Relaxed surfaces of CaSO4 (P6222)

Miller indices refer to the conventional cell with roughly a = 7.0 Å, c = 6.3 Å. A slab's termination, or an adsorbate's site, needn't be the most stable one. Unless it was free, the lattice is the bulk crystal's, which may come from another functional.

A (10-10) slab (6 Ca, 24 O and 6 S atoms), relaxed in r2SCAN+rVV10 with the first 16 atoms held:
36
Lattice="6.256 0 0 0 6.9576 0 0 0 26.0264" pbc="T T F"
O 0.154 0.847 10.844
O 1.932 6.111 10.844
S 1.043 0 11.668
Ca 4.171 0 11.668
O 1.932 0.847 12.491
O 0.154 6.111 12.491
O 4.324 1.45 13.535
O 4.017 5.508 13.535
O 6.102 2.876 14.359
O 2.239 4.082 14.359
Ca 2.085 1.739 14.68
S 5.213 1.739 14.68
Ca 0 5.218 14.68
S 3.128 5.218 14.68
O 6.102 0.603 15.002
O 2.239 6.355 15.002
O 4.168 1.913 7.534
O 4.174 5.045 7.534
O 2.249 0.603 8.307
O 6.092 6.354 8.307
S 3.175 1.735 8.591
S 5.166 5.222 8.591
Ca 6.247 1.713 8.701
O 2.265 2.908 8.737
O 6.077 4.049 8.737
Ca 2.095 5.244 8.701
O 3.918 1.509 9.86
O 4.423 5.448 9.86
O 4.316 2.029 15.825
O 4.025 4.929 15.825
O 1.791 2.505 16.87
O 0.295 4.453 16.87
Ca 4.171 3.479 17.592
S 1.043 3.479 17.723
O 0.004 2.81 18.532
O 2.081 4.148 18.532

A (10-12) slab (12 Ca, 48 O and 12 S atoms), relaxed in r2SCAN+rVV10:
72
Lattice="6.9576 0 0 0 13.5781 0 0 0 26.9072" pbc="T T F"
O 2.017 0.129 7.539
O 3.819 4.245 8.195
O 1.26 11.75 8.748
S 1.661 13.187 8.821
O 2.852 6.801 8.917
O 4.637 2.12 9.005
O 0.431 6.547 9.018
Ca 5.071 6.101 9.083
S 4.006 3.387 9.365
O 0.518 0.359 9.472
Ca 0.168 10.068 9.594
S 1.654 6.943 9.74
O 2.789 13.31 9.823
Ca 5.131 0.22 10.001
O 1.523 8.395 10.133
O 2.76 3.155 10.156
O 5.401 8.571 10.179
O 4.908 4.176 10.296
O 6.048 11.771 10.897
O 1.784 6.22 11.03
Ca 1.66 1.273 11.388
O 4.738 6.627 11.371
S 5.077 8.057 11.537
O 6.236 1.501 11.74
O 0.851 10.454 11.787
O 3.952 0.982 11.993
Ca 3.427 4.739 12.064
O 3.963 8.808 12.148
S 6.917 11.598 12.099
O 0.749 12.787 12.407
O 6.226 8.199 12.456
Ca 1.644 8.345 12.549
S 5.096 1.639 12.674
O 1.878 3.283 12.934
O 4.824 3.046 12.986
O 6.071 11.314 13.275
O 2.592 6.524 13.632
O 1.345 1.214 13.921
O 5.357 0.977 13.973
S 1.618 2.621 14.233
Ca 5.123 9.493 14.358
O 4.228 5.052 14.5
O 2.747 9.64 14.451
S 3.439 6.24 14.808
O 0.484 9.03 14.759
Ca 6.906 13.099 14.844
O 0.473 3.278 14.914
O 4.33 7.385 15.12
O 2.758 2.759 15.167
S 1.598 9.781 15.37
Ca 5.139 2.987 15.519
O 1.26 11.211 15.536
O 5.263 11.618 15.877
O 2.569 6.067 16.01
O 1.43 0.084 16.612
O 1.922 9.267 16.728
O 6.239 1.105 16.751
O 5.002 9.444 16.774
Ca 1.652 4.041 16.906
O 6.268 4.528 17.085
S 5.132 10.896 17.167
Ca 3.647 7.77 17.313
O 3.997 3.901 17.435
S 0.527 0.874 17.542
Ca 1.592 11.737 17.825
O 1.158 2.14 17.903
O 3.91 11.291 17.889
O 6.331 11.038 17.99
S 5.14 4.651 18.086
O 4.739 6.089 18.159
O 0.34 0.016 18.712
O 5.496 4.131 19.368

A (11-20) slab (9 Ca, 36 O and 9 S atoms), relaxed in r2SCAN+rVV10:
54
Lattice="6.256 0 0 0 12.051 0 0 0 27.7291" pbc="T T F"
O 2.067 8.91 7.575
O 6.247 10.059 8.266
S 1.034 9.077 8.614
Ca 4.159 8.97 8.745
O 0.289 7.802 8.862
O 2.149 5.26 9.516
O 4.034 6.817 9.493
O 1.787 9.475 9.844
S 3.118 5.983 10.33
Ca 0.064 6.08 10.392
O 4.322 9.347 11.004
O 2.164 2.585 11.089
O 4.047 5.084 11.07
O 2.358 6.831 11.286
O 0.223 4.04 11.535
O 6.107 7.89 11.842
S 1.139 2.981 12.048
Ca 2.085 9.044 12.104
S 5.217 9.034 12.145
Ca 4.234 3.061 12.218
O 0.226 1.86 12.396
O 6.096 10.183 12.427
O 2.264 11.246 12.997
O 4.042 0.856 13.051
O 1.847 3.49 13.259
O 4.334 8.708 13.278
Ca 0 0.025 13.865
S 3.128 0.021 13.865
O 4.409 3.49 14.47
O 1.922 8.708 14.451
O 2.214 0.856 14.678
O 3.992 11.246 14.732
O 6.03 1.86 15.333
O 0.16 10.183 15.302
Ca 2.022 3.061 15.511
S 1.039 9.034 15.584
Ca 4.171 9.044 15.625
S 5.117 2.981 15.681
O 0.149 7.89 15.887
O 6.033 4.04 16.194
O 3.898 6.831 16.443
O 4.092 2.585 16.641
O 2.209 5.084 16.659
O 1.934 9.347 16.725
Ca 6.192 6.08 17.337
S 3.138 5.983 17.4
O 4.469 9.475 17.885
O 4.107 5.26 18.213
O 2.223 6.817 18.236
O 5.967 7.802 18.867
Ca 2.098 8.97 18.984
S 5.222 9.077 19.115
O 0.009 10.059 19.463
O 4.189 8.91 20.154
